Relaxed structures from a DFT study of Ti on W's site at the 1/2⟨111⟩ 71° mixed dislocation in W (Im-3m)

They can include metastable forms and reference structures, such as a clean host or a free molecule. Learned potentials proposed many of the starting structures, and made any amorphous part.

The defect in the dipole's cell (TiW608), relaxed in PBEsol with the first 420 atoms held:
609
Lattice="37.532 0 -0.4553 1.2473 31.2353 0.4388 0 0 8.1959" pbc="T T T"
W 36.922 8.81 -0.157
W 33.022 10.916 -0.154
W 25.342 1.913 -0.13
W 33.29 2.059 -0.055
W 29.279 4.149 -0.1
W 21.42 4.219 -0.142
W 37.208 4.397 -0.07
W 25.363 6.362 -0.116
W 33.159 6.452 -0.11
W 17.566 6.561 -0.118
W 29.231 8.595 -0.12
W 21.526 8.669 -0.101
W 25.385 10.83 -0.106
W 17.797 11.057 -0.054
W 21.614 13.177 -0.065
W 37.399 0.061 0.01
W 13.908 8.953 -0.039
W 6.756 9.249 0.12
W 10.371 11.446 0.058
W 6.653 13.708 0.131
W 2.994 11.273 0.212
W 22.564 31.059 0.244
W 3.523 6.744 0.343
W 3.838 2.419 0.469
W 7.911 0.322 0.568
W 7.907 4.784 0.565
W 15.943 0.062 0.672
W 20.04 2.066 0.737
W 11.978 2.424 0.666
W 35.546 11.012 0.735
W 27.98 1.911 0.811
W 24.043 4.155 0.781
W 31.907 4.207 0.823
W 16.131 4.413 0.751
W 27.957 6.356 0.797
W 20.171 6.474 0.792
W 35.771 6.537 0.798
W 12.288 6.76 0.789
W 24.091 8.611 0.802
W 31.803 8.641 0.783
W 16.423 8.842 0.838
W 27.934 10.818 0.79
W 20.313 10.959 0.836
W 24.13 13.098 0.822
W 35.968 2.169 0.872
W 12.826 11.303 0.92
W 16.62 13.393 0.892
W 20.399 15.504 0.876
W 16.709 17.959 0.935
W 20.52 20.069 0.919
W 9.076 9.259 1.008
W 9.16 13.718 0.997
W 12.926 15.843 0.955
W 9.161 18.182 1.005
W 5.337 20.39 1.029
W 12.977 20.359 0.983
W 16.852 22.491 0.982
W 9.16 22.655 1.008
W 13.052 24.835 1.013
W 5.264 24.85 1.003
W 17.036 26.93 1.043
W 9.16 27.111 1.008
W 5.193 29.272 0.968
W 13.122 29.267 1.047
W 5.451 11.428 1.072
W 1.678 13.475 1.123
W 5.385 15.907 1.051
W 21.138 28.942 1.104
W 1.912 8.925 1.174
W 2.36 4.516 1.311
W 6.277 6.861 1.318
W 2.561 0.18 1.399
W 6.558 2.53 1.437
W 10.575 0.283 1.526
W 14.682 2.297 1.61
W 10.719 4.663 1.593
W 22.698 1.971 1.667
W 30.627 1.967 1.747
W 26.66 4.128 1.707
W 18.784 4.309 1.671
W 34.549 4.293 1.742
W 22.768 6.404 1.702
W 30.556 6.389 1.712
W 14.949 6.658 1.708
W 26.66 8.584 1.707
W 18.968 8.748 1.732
W 34.368 8.715 1.682
W 30.483 10.849 1.685
W 22.843 10.88 1.731
W 11.452 9.096 1.848
W 15.3 11.17 1.795
W 19.111 13.28 1.779
W 15.421 15.735 1.838
W 19.2 17.846 1.822
W 7.911 11.514 1.931
W 11.654 13.638 1.864
W 7.902 15.95 1.929
W 11.69 18.141 1.892
W 15.507 20.279 1.878
W 7.886 20.421 1.924
W 19.398 22.396 1.876
W 11.729 22.629 1.912
W 15.649 24.765 1.923
W 7.863 24.883 1.917
W 3.912 27.032 1.891
W 11.777 27.084 1.933
W 7.839 29.327 1.903
W 4.376 9.074 2.019
W 4.16 13.613 1.998
W 4.102 18.114 1.963
W 19.689 26.826 1.963
W 15.78 29.173 1.978
W 19.877 31.177 2.043
W 0.517 11.131 2.072
W 0.861 6.637 2.158
W 5.245 0.282 2.342
W 1.129 2.289 2.257
W 5.096 4.655 2.27
W 9.261 2.533 2.429
W 13.256 0.18 2.469
W 17.369 2.176 2.541
W 9.531 6.867 2.54
W 25.342 1.913 2.602
W 29.279 4.149 2.632
W 21.42 4.219 2.59
W 13.451 4.529 2.555
W 25.363 6.362 2.616
W 33.159 6.452 2.622
W 17.566 6.561 2.614
W 29.231 8.595 2.612
W 21.526 8.669 2.631
W 36.922 8.81 2.575
W 25.385 10.83 2.626
W 33.022 10.916 2.578
W 37.399 0.061 2.742
W 33.29 2.059 2.677
W 37.208 4.397 2.662
W 13.908 8.953 2.693
W 17.797 11.057 2.678
W 21.614 13.177 2.667
W 14.137 13.515 2.74
W 17.91 15.619 2.723
W 10.371 11.446 2.79
W 10.42 15.925 2.807
W 14.206 18.062 2.78
W 6.628 18.173 2.849
W 18.023 20.182 2.768
W 10.435 20.409 2.82
W 6.588 22.644 2.835
W 14.294 22.57 2.815
W 18.254 24.677 2.832
W 10.456 24.877 2.831
W 6.541 27.09 2.815
W 2.529 29.18 2.769
W 10.478 29.326 2.844
W 6.756 9.249 2.852
W 2.994 11.273 2.944
W 6.653 13.708 2.863
W 2.88 15.809 2.904
W 14.401 27.02 2.856
W 18.451 29.062 2.905
W 22.564 31.059 2.976
W 3.523 6.744 3.075
W 3.838 2.419 3.201
W 7.911 0.322 3.3
W 7.907 4.784 3.297
W 15.943 0.062 3.404
W 11.978 2.424 3.398
W 27.98 1.911 3.543
W 20.04 2.066 3.469
W 24.043 4.155 3.513
W 16.131 4.413 3.483
W 27.957 6.356 3.529
W 20.171 6.474 3.524
W 35.771 6.537 3.53
W 12.288 6.76 3.521
W 24.091 8.611 3.534
W 31.803 8.641 3.515
W 27.934 10.818 3.522
W 35.546 11.012 3.467
W 35.968 2.169 3.604
W 31.907 4.207 3.555
W 16.423 8.842 3.57
W 20.313 10.959 3.568
W 24.13 13.098 3.554
W 16.62 13.393 3.624
W 20.399 15.504 3.608
W 9.076 9.259 3.741
W 12.826 11.303 3.652
W 9.16 13.718 3.729
W 12.926 15.843 3.687
W 16.709 17.959 3.667
W 9.161 18.182 3.737
W 20.52 20.069 3.651
W 12.977 20.359 3.715
W 16.852 22.491 3.714
W 9.16 22.655 3.74
W 13.052 24.835 3.745
W 5.264 24.85 3.735
W 9.16 27.111 3.74
W 5.193 29.272 3.7
W 5.451 11.428 3.804
W 5.385 15.907 3.783
W 5.337 20.39 3.761
W 17.036 26.93 3.775
W 21.138 28.942 3.835
W 13.122 29.267 3.779
W 1.912 8.925 3.906
W 1.678 13.475 3.855
W 2.36 4.516 4.043
W 6.277 6.861 4.05
W 2.561 0.18 4.131
W 6.558 2.53 4.169
W 10.576 0.283 4.258
W 14.682 2.297 4.342
W 10.719 4.663 4.325
W 22.698 1.971 4.399
W 26.66 4.128 4.439
W 18.784 4.309 4.403
W 22.768 6.404 4.434
W 30.556 6.389 4.444
W 14.949 6.658 4.44
W 26.66 8.584 4.439
W 34.368 8.715 4.414
W 30.483 10.849 4.417
W 30.627 1.967 4.479
W 34.549 4.293 4.474
W 18.968 8.748 4.464
W 22.843 10.88 4.463
W 15.3 11.17 4.526
W 19.111 13.28 4.511
W 11.452 9.096 4.58
W 11.655 13.638 4.596
W 15.421 15.735 4.57
W 19.2 17.846 4.554
W 11.69 18.141 4.624
W 15.507 20.279 4.61
W 19.398 22.396 4.608
W 11.729 22.629 4.644
W 7.863 24.883 4.649
W 3.912 27.032 4.623
W 7.839 29.327 4.635
W 7.911 11.514 4.663
W 4.16 13.613 4.73
W 7.902 15.95 4.661
W 4.102 18.114 4.695
W 7.886 20.421 4.656
W 15.649 24.765 4.655
W 19.689 26.826 4.695
W 11.777 27.084 4.665
W 15.78 29.173 4.71
W 4.376 9.074 4.751
W 0.517 11.131 4.804
W 19.877 31.177 4.775
W 0.861 6.637 4.89
W 1.129 2.289 4.989
W 5.096 4.655 5.002
W 5.245 0.282 5.074
W 13.256 0.18 5.201
W 9.261 2.533 5.161
W 25.342 1.913 5.334
W 17.369 2.176 5.273
W 21.42 4.219 5.322
W 13.451 4.529 5.287
W 25.363 6.362 5.348
W 17.566 6.561 5.346
W 9.53 6.866 5.272
W 29.231 8.595 5.344
W 36.922 8.81 5.307
W 33.022 10.916 5.31
W 33.29 2.059 5.409
W 29.279 4.149 5.364
W 37.207 4.397 5.394
W 33.159 6.452 5.354
W 21.526 8.669 5.363
W 13.908 8.953 5.425
W 25.385 10.83 5.358
W 17.797 11.057 5.41
W 21.614 13.177 5.399
W 37.399 0.061 5.474
W 10.371 11.446 5.522
W 14.137 13.515 5.472
W 17.91 15.619 5.455
W 10.42 15.925 5.539
W 14.206 18.062 5.511
W 18.023 20.182 5.5
W 14.294 22.57 5.547
W 6.541 27.09 5.547
W 2.529 29.18 5.501
W 6.756 9.249 5.584
W 6.653 13.708 5.595
W 2.88 15.809 5.636
W 6.628 18.173 5.581
W 10.435 20.409 5.552
W 6.588 22.644 5.567
W 18.254 24.677 5.564
W 10.456 24.877 5.563
W 14.401 27.02 5.588
W 18.451 29.062 5.637
W 10.478 29.326 5.576
W 2.994 11.273 5.676
W 22.564 31.059 5.708
W 3.523 6.744 5.807
W 3.838 2.419 5.933
W 7.911 0.322 6.032
W 7.907 4.784 6.029
W 15.943 0.062 6.136
W 11.978 2.424 6.13
W 20.04 2.066 6.201
W 24.043 4.155 6.245
W 16.131 4.413 6.215
W 31.803 8.641 6.246
W 35.546 11.012 6.199
W 27.98 1.911 6.275
W 35.968 2.169 6.336
W 31.907 4.207 6.287
W 27.957 6.356 6.261
W 20.171 6.474 6.256
W 35.771 6.537 6.262
W 12.288 6.76 6.253
W 24.091 8.611 6.266
W 16.423 8.842 6.302
W 27.934 10.818 6.254
W 20.313 10.959 6.3
W 24.13 13.098 6.286
W 20.399 15.504 6.34
W 12.826 11.303 6.384
W 16.62 13.393 6.356
W 12.926 15.843 6.419
W 16.709 17.959 6.399
W 20.52 20.069 6.383
W 12.977 20.359 6.447
W 16.852 22.491 6.446
W 5.193 29.272 6.432
W 9.076 9.26 6.472
W 5.451 11.428 6.536
W 9.16 13.718 6.46
W 5.385 15.907 6.515
W 9.161 18.182 6.469
W 5.337 20.39 6.493
W 9.16 22.655 6.472
W 13.052 24.835 6.477
W 5.264 24.85 6.467
W 17.036 26.93 6.507
W 9.16 27.111 6.472
W 13.122 29.267 6.511
W 1.912 8.925 6.638
W 1.678 13.475 6.587
W 21.138 28.942 6.567
W 2.36 4.516 6.775
W 6.277 6.861 6.782
W 2.561 0.18 6.863
W 6.558 2.53 6.901
W 10.575 0.283 6.99
W 22.698 1.971 7.132
W 14.682 2.297 7.074
W 18.784 4.309 7.135
W 10.719 4.663 7.057
W 34.368 8.715 7.146
W 30.483 10.849 7.149
W 30.627 1.967 7.211
W 26.66 4.128 7.171
W 34.549 4.293 7.206
W 22.768 6.404 7.166
W 30.556 6.389 7.176
W 14.949 6.658 7.172
W 26.66 8.584 7.171
W 18.968 8.748 7.196
W 22.843 10.88 7.195
W 19.111 13.28 7.243
W 11.452 9.096 7.312
W 15.3 11.17 7.259
W 11.654 13.638 7.328
W 15.421 15.735 7.302
W 19.2 17.846 7.286
W 15.507 20.279 7.342
W 19.398 22.396 7.34
W 7.911 11.514 7.395
W 7.902 15.95 7.393
W 4.102 18.114 7.427
W 11.69 18.141 7.356
W 7.886 20.421 7.388
W 11.729 22.629 7.376
W 15.649 24.765 7.387
W 7.863 24.883 7.381
W 19.689 26.826 7.427
W 3.912 27.032 7.355
W 11.777 27.084 7.397
W 15.78 29.173 7.442
W 7.839 29.327 7.367
W 4.376 9.074 7.483
W 0.517 11.131 7.536
W 4.16 13.613 7.462
W 19.877 31.177 7.507
W 0.861 6.637 7.622
W 1.129 2.289 7.721
W 5.096 4.655 7.734
W 5.245 0.282 7.806
W 13.256 0.18 7.933
W 9.261 2.532 7.893
W 17.369 2.176 8.005
W 13.451 4.529 8.019
W 9.531 6.866 8.004
W 14.137 13.515 8.204
W 17.91 15.619 8.187
W 14.206 18.062 8.244
W 18.023 20.182 8.232
W 2.529 29.18 8.234
W 10.42 15.925 8.271
W 6.628 18.173 8.313
W 10.435 20.409 8.284
W 6.588 22.644 8.299
W 14.294 22.57 8.279
W 18.254 24.677 8.296
W 10.456 24.877 8.295
W 14.401 27.02 8.32
W 6.541 27.09 8.279
W 10.478 29.326 8.308
W 2.88 15.809 8.368
W 18.451 29.062 8.369
W 36.726 13.341 -0.213
W 29.192 13.066 -0.136
W 26.287 24.371 0.175
W 22.369 26.709 0.16
W 26.561 28.705 0.285
W 30.727 26.585 0.448
W 30.574 30.956 0.373
W 34.691 28.949 0.456
W 35.299 20.108 0.638
W 34.956 24.6 0.554
W 35.431 15.555 0.688
W 31.66 17.625 0.715
Ti 31.43 22.176 0.682
W 31.718 13.125 0.75
W 27.92 15.29 0.785
W 24.167 17.601 0.85
W 27.913 19.728 0.783
W 24.37 22.143 0.866
W 1.448 22.523 1.031
W 20.871 24.581 1.006
W 1.27 26.944 0.972
W 1.59 18.018 1.078
W 25.102 26.575 1.121
W 25.245 30.956 1.188
W 29.263 28.706 1.278
W 33.259 31.059 1.316
W 29.551 24.375 1.407
W 33.461 26.723 1.408
W 37.384 29.07 1.386
W 37.802 20.227 1.521
W 33.892 22.312 1.532
W 37.578 24.699 1.459
W 34.229 13.221 1.635
W 37.92 15.685 1.569
W 34.142 17.761 1.592
W 30.371 19.811 1.64
W 26.659 13.057 1.709
W 30.436 15.332 1.662
W 26.663 17.523 1.717
W 26.743 21.979 1.71
W 22.894 15.396 1.759
W 22.995 19.936 1.794
W 4.017 22.597 1.931
W 23.532 24.479 1.926
W 23.842 28.814 2.048
W 27.914 26.454 2.15
W 27.909 30.916 2.146
W 31.983 28.821 2.247
W 35.953 31.177 2.249
W 36.144 26.841 2.33
W 36.417 22.427 2.409
W 32.297 24.488 2.365
W 36.725 13.341 2.518
W 32.94 15.429 2.541
W 36.626 17.897 2.471
W 32.821 19.969 2.494
W 29.192 13.066 2.596
W 25.401 15.314 2.639
W 29.17 17.534 2.58
W 29.065 21.994 2.59
W 21.684 17.724 2.706
W 25.45 19.793 2.656
W 21.913 22.286 2.754
W 2.659 24.786 2.823
W 2.797 20.323 2.867
W 26.292 24.372 2.909
W 22.37 26.709 2.892
W 26.56 28.706 3.017
W 30.574 30.956 3.105
W 30.728 26.587 3.179
W 34.692 28.951 3.19
W 34.959 24.602 3.286
W 35.432 15.553 3.421
W 31.662 17.624 3.449
W 35.301 20.105 3.372
W 31.441 22.167 3.427
W 31.718 13.125 3.483
W 27.919 15.289 3.516
W 27.909 19.726 3.516
W 24.167 17.601 3.582
W 24.369 22.143 3.599
W 20.872 24.58 3.738
W 1.27 26.944 3.704
W 1.59 18.019 3.81
W 1.449 22.523 3.762
W 25.103 26.576 3.854
W 25.245 30.956 3.92
W 29.262 28.709 4.009
W 33.259 31.06 4.048
W 29.551 24.378 4.137
W 33.461 26.723 4.138
W 37.385 29.07 4.118
W 37.579 24.699 4.189
W 37.921 15.684 4.3
W 34.142 17.762 4.324
W 37.803 20.227 4.252
W 33.907 22.313 4.265
W 26.659 13.057 4.441
W 34.229 13.22 4.366
W 30.436 15.331 4.393
W 26.662 17.522 4.448
W 30.369 19.811 4.37
W 26.745 21.978 4.441
W 22.894 15.396 4.49
W 22.995 19.936 4.526
W 4.016 22.597 4.663
W 23.534 24.479 4.658
W 23.842 28.815 4.78
W 27.916 26.453 4.883
W 27.909 30.917 4.878
W 31.983 28.82 4.98
W 35.953 31.177 4.982
W 36.427 22.428 5.143
W 32.303 24.5 5.098
W 36.142 26.841 5.063
W 36.625 17.898 5.204
W 32.826 19.963 5.23
W 29.192 13.065 5.329
W 36.725 13.341 5.251
W 32.941 15.43 5.274
W 29.167 17.53 5.312
W 29.061 21.993 5.328
W 25.4 15.314 5.371
W 21.684 17.724 5.438
W 25.451 19.794 5.39
W 21.916 22.286 5.487
W 2.797 20.323 5.6
W 26.294 24.372 5.639
W 2.66 24.786 5.555
W 22.37 26.709 5.624
W 26.56 28.706 5.749
W 30.574 30.956 5.837
W 30.725 26.587 5.909
W 34.692 28.951 5.921
W 34.962 24.6 6.016
W 35.303 20.108 6.101
W 31.443 22.17 6.14
W 31.718 13.125 6.214
W 27.919 15.288 6.248
W 35.433 15.554 6.153
W 31.658 17.625 6.177
W 27.913 19.724 6.246
W 24.167 17.601 6.314
W 24.373 22.145 6.333
W 1.27 26.944 6.435
W 1.59 18.018 6.542
W 1.45 22.523 6.494
W 20.872 24.58 6.47
W 25.102 26.576 6.585
W 29.262 28.708 6.742
W 25.245 30.956 6.652
W 33.259 31.06 6.78
W 29.572 24.37 6.871
W 37.58 24.7 6.923
W 33.458 26.718 6.872
W 37.384 29.07 6.851
W 37.92 15.685 7.033
W 37.804 20.227 6.985
W 33.894 22.314 7
W 34.23 13.221 7.099
W 30.436 15.331 7.126
W 34.138 17.768 7.057
W 30.375 19.817 7.106
W 26.659 13.057 7.173
W 22.894 15.396 7.222
W 26.662 17.521 7.181
W 26.76 21.977 7.177
W 22.996 19.936 7.258
W 4.016 22.597 7.395
W 23.532 24.479 7.39
W 23.842 28.814 7.512
W 27.915 26.452 7.615
W 27.909 30.916 7.61
W 31.983 28.819 7.711
W 35.954 31.178 7.714
W 32.308 24.501 7.829
W 36.142 26.84 7.794
W 36.624 17.898 7.935
W 36.426 22.428 7.874
W 32.94 15.431 8.005
W 29.167 17.53 8.044
W 32.825 19.964 7.96
W 25.401 15.314 8.103
W 25.453 19.794 8.121
W 29.076 21.993 8.062
W 21.684 17.724 8.17
W 21.913 22.286 8.218
W 2.797 20.323 8.332
W 2.66 24.786 8.287
